Relaxed structures from a DFT study of NH3 adsorbed on Si-terminated ZrSi2(021) (axes c < a < b)

They can include metastable forms and reference structures, such as a clean host or a free molecule. Learned potentials proposed many of the starting structures, and made any amorphous part.

A slab (H3NSi36Zr18), relaxed in rev-vdW-DF2 with the first 30 atoms held:
58
Lattice="9.9472 0 0 -3.7619 9.2084 0 0 0 25" pbc="T T F"
Si 2.498 0.55 6
Si 4.559 3.619 6
Si 6.621 6.689 6
Si 7.399 1.712 6.352
Si -0.487 4.781 6.352
Si 1.575 7.851 6.352
Zr 9.669 0.187 7.045
Zr 1.783 3.256 7.045
Zr 3.845 6.326 7.045
Zr 4.782 1.242 7.301
Zr 6.844 4.311 7.301
Zr -1.041 7.381 7.301
Si -0.833 2.787 7.994
Si 1.229 5.856 7.994
Si 3.291 8.926 7.994
Si 2.007 0.879 8.345
Si 4.068 3.949 8.345
Si 6.13 7.018 8.345
Si 5.917 2.707 9.291
Si -1.969 5.777 9.291
Si 0.093 8.846 9.291
Si 8.756 0.8 9.642
Si 0.871 3.869 9.642
Si 2.932 6.939 9.642
Zr 3.141 2.345 10.335
Zr 5.202 5.414 10.335
Zr -2.683 8.484 10.335
Zr 6.14 0.33 10.591
Zr 8.202 3.4 10.591
Zr 0.316 6.469 10.591
Si 0.511 1.878 11.277
Si 2.571 4.955 11.303
Si 4.64 8.025 11.277
Si 5.398 3.056 11.649
Si -2.473 6.126 11.657
Si -0.421 9.181 11.657
Si 7.223 1.83 12.584
Si -0.634 4.899 12.603
Si 1.411 7.942 12.602
Si 2.243 2.94 12.997
Si 4.312 6.021 12.997
Si -3.552 9.068 13.03
Zr 4.557 1.397 13.606
Zr 6.615 4.462 13.606
Zr -1.25 7.521 13.654
Zr -0.402 2.484 13.857
Zr 3.734 8.641 13.857
Zr 1.68 5.553 14.044
Si 3.961 4.021 14.417
Si 1.824 1.028 14.545
Si 5.923 7.131 14.546
Si 7.019 1.967 14.92
Si -0.928 5.015 14.927
Si 1.191 8.171 14.927
N 1.941 5.374 16.457
H 1.925 4.388 16.738
H 2.849 5.758 16.742
H 1.207 5.867 16.979

A slab (H3NSi36Zr18), relaxed in rev-vdW-DF2 with the first 30 atoms held:
58
Lattice="9.9472 0 0 -3.7619 9.2084 0 0 0 25" pbc="T T F"
Si 2.498 0.55 6
Si 4.559 3.619 6
Si 6.621 6.689 6
Si 7.399 1.712 6.352
Si -0.487 4.781 6.352
Si 1.575 7.851 6.352
Zr 9.669 0.187 7.045
Zr 1.783 3.256 7.045
Zr 3.845 6.326 7.045
Zr 4.782 1.242 7.301
Zr 6.844 4.311 7.301
Zr -1.041 7.381 7.301
Si -0.833 2.787 7.994
Si 1.229 5.856 7.994
Si 3.291 8.926 7.994
Si 2.007 0.879 8.345
Si 4.068 3.949 8.345
Si 6.13 7.018 8.345
Si 5.917 2.707 9.291
Si -1.969 5.777 9.291
Si 0.093 8.846 9.291
Si 8.756 0.8 9.642
Si 0.871 3.869 9.642
Si 2.932 6.939 9.642
Zr 3.141 2.345 10.335
Zr 5.202 5.414 10.335
Zr -2.683 8.484 10.335
Zr 6.14 0.33 10.591
Zr 8.202 3.4 10.591
Zr 0.316 6.469 10.591
Si 0.499 1.877 11.275
Si 2.576 4.952 11.261
Si 4.637 8.037 11.275
Si 5.431 3.034 11.639
Si -2.479 6.132 11.658
Si -0.43 9.184 11.657
Si 7.234 1.822 12.612
Si -0.655 4.894 12.571
Si 1.407 7.964 12.571
Si 2.207 2.89 12.999
Si 4.346 6.072 13
Si -3.548 9.064 13.044
Zr 4.563 1.359 13.616
Zr 6.654 4.47 13.617
Zr -1.263 7.529 13.649
Zr 1.657 5.569 13.745
Zr -0.39 2.488 13.863
Zr 3.734 8.627 13.863
Si 3.976 4.01 14.279
Si 1.843 1.01 14.566
Si 5.948 7.121 14.566
Si -0.823 5.04 14.911
Si 1.208 8.065 14.911
Si 7.008 1.973 14.958
N 3.724 4.15 16.257
H 2.82 3.74 16.533
H 3.76 5.134 16.562
H 4.478 3.632 16.731

A slab (H3NSi36Zr18), relaxed in rev-vdW-DF2 with the first 30 atoms held:
58
Lattice="9.9472 0 0 -3.7619 9.2084 0 0 0 25" pbc="T T F"
Si 2.498 0.55 6
Si 4.559 3.619 6
Si 6.621 6.689 6
Si 7.399 1.712 6.352
Si -0.487 4.781 6.352
Si 1.575 7.851 6.352
Zr 9.669 0.187 7.045
Zr 1.783 3.256 7.045
Zr 3.845 6.326 7.045
Zr 4.782 1.242 7.301
Zr 6.844 4.311 7.301
Zr -1.041 7.381 7.301
Si -0.833 2.787 7.994
Si 1.229 5.856 7.994
Si 3.291 8.926 7.994
Si 2.007 0.879 8.345
Si 4.068 3.949 8.345
Si 6.13 7.018 8.345
Si 5.917 2.707 9.291
Si -1.969 5.777 9.291
Si 0.093 8.846 9.291
Si 8.756 0.8 9.642
Si 0.871 3.869 9.642
Si 2.932 6.939 9.642
Zr 3.141 2.345 10.335
Zr 5.202 5.414 10.335
Zr -2.683 8.484 10.335
Zr 6.14 0.33 10.591
Zr 8.202 3.4 10.591
Zr 0.316 6.469 10.591
Si 0.513 1.874 11.268
Si 2.572 4.954 11.263
Si 4.644 8.025 11.268
Si 5.393 3.059 11.656
Si -2.487 6.159 11.697
Si -0.457 9.182 11.697
Si 7.215 1.835 12.588
Si -0.672 4.912 12.598
Si 1.384 7.973 12.598
Si 2.254 2.968 12.952
Si 4.29 5.999 12.951
Si -3.535 9.056 13.06
Zr 4.556 1.404 13.64
Zr 6.609 4.46 13.64
Zr -0.395 2.481 13.833
Zr -1.25 7.52 13.839
Zr 3.739 8.636 13.833
Zr 1.661 5.566 13.873
Si 1.86 1.129 14.499
Si 3.874 4.079 14.506
Si 5.843 7.06 14.499
Si 7.029 1.96 14.926
Si -0.852 4.95 14.934
Si 1.281 8.125 14.934
N -1.594 7.744 16.3
H -2.482 7.317 16.595
H -1.62 8.731 16.589
H -0.837 7.286 16.814

A slab (H3NSi36Zr18), relaxed in rev-vdW-DF2 with the first 30 atoms held:
58
Lattice="9.9472 0 0 -3.7619 9.2084 0 0 0 25" pbc="T T F"
Si 2.498 0.55 6
Si 4.559 3.619 6
Si 6.621 6.689 6
Si 7.399 1.712 6.352
Si -0.487 4.781 6.352
Si 1.575 7.851 6.352
Zr 9.669 0.187 7.045
Zr 1.783 3.256 7.045
Zr 3.845 6.326 7.045
Zr 4.782 1.242 7.301
Zr 6.844 4.311 7.301
Zr -1.041 7.381 7.301
Si -0.833 2.787 7.994
Si 1.229 5.856 7.994
Si 3.291 8.926 7.994
Si 2.007 0.879 8.345
Si 4.068 3.949 8.345
Si 6.13 7.018 8.345
Si 5.917 2.707 9.291
Si -1.969 5.777 9.291
Si 0.093 8.846 9.291
Si 8.756 0.8 9.642
Si 0.871 3.869 9.642
Si 2.932 6.939 9.642
Zr 3.141 2.345 10.335
Zr 5.202 5.414 10.335
Zr -2.683 8.484 10.335
Zr 6.14 0.33 10.591
Zr 8.202 3.4 10.591
Zr 0.316 6.469 10.591
Si 0.521 1.886 11.268
Si 2.575 4.944 11.268
Si 4.634 8.024 11.263
Si 3.336 0.02 11.697
Si 5.367 3.043 11.697
Si -2.493 6.129 11.656
Si 7.207 1.834 12.598
Si -0.67 4.905 12.588
Si 1.39 7.982 12.598
Si 4.316 6.038 12.951
Si -3.595 9.069 12.951
Si 2.288 2.917 13.06
Zr 6.617 4.473 13.64
Zr -1.277 7.53 13.64
Zr 4.574 1.382 13.838
Zr -0.384 2.497 13.833
Zr 1.666 5.55 13.833
Zr 3.723 8.635 13.873
Si 1.719 0.921 14.5
Si 3.922 4.2 14.499
Si 5.936 7.149 14.506
Si 7.104 1.986 14.934
Si -0.857 5.03 14.926
Si 1.21 8.02 14.934
N 4.229 1.609 16.298
H 3.335 1.196 16.591
H 4.219 2.596 16.588
H 4.979 1.138 16.813
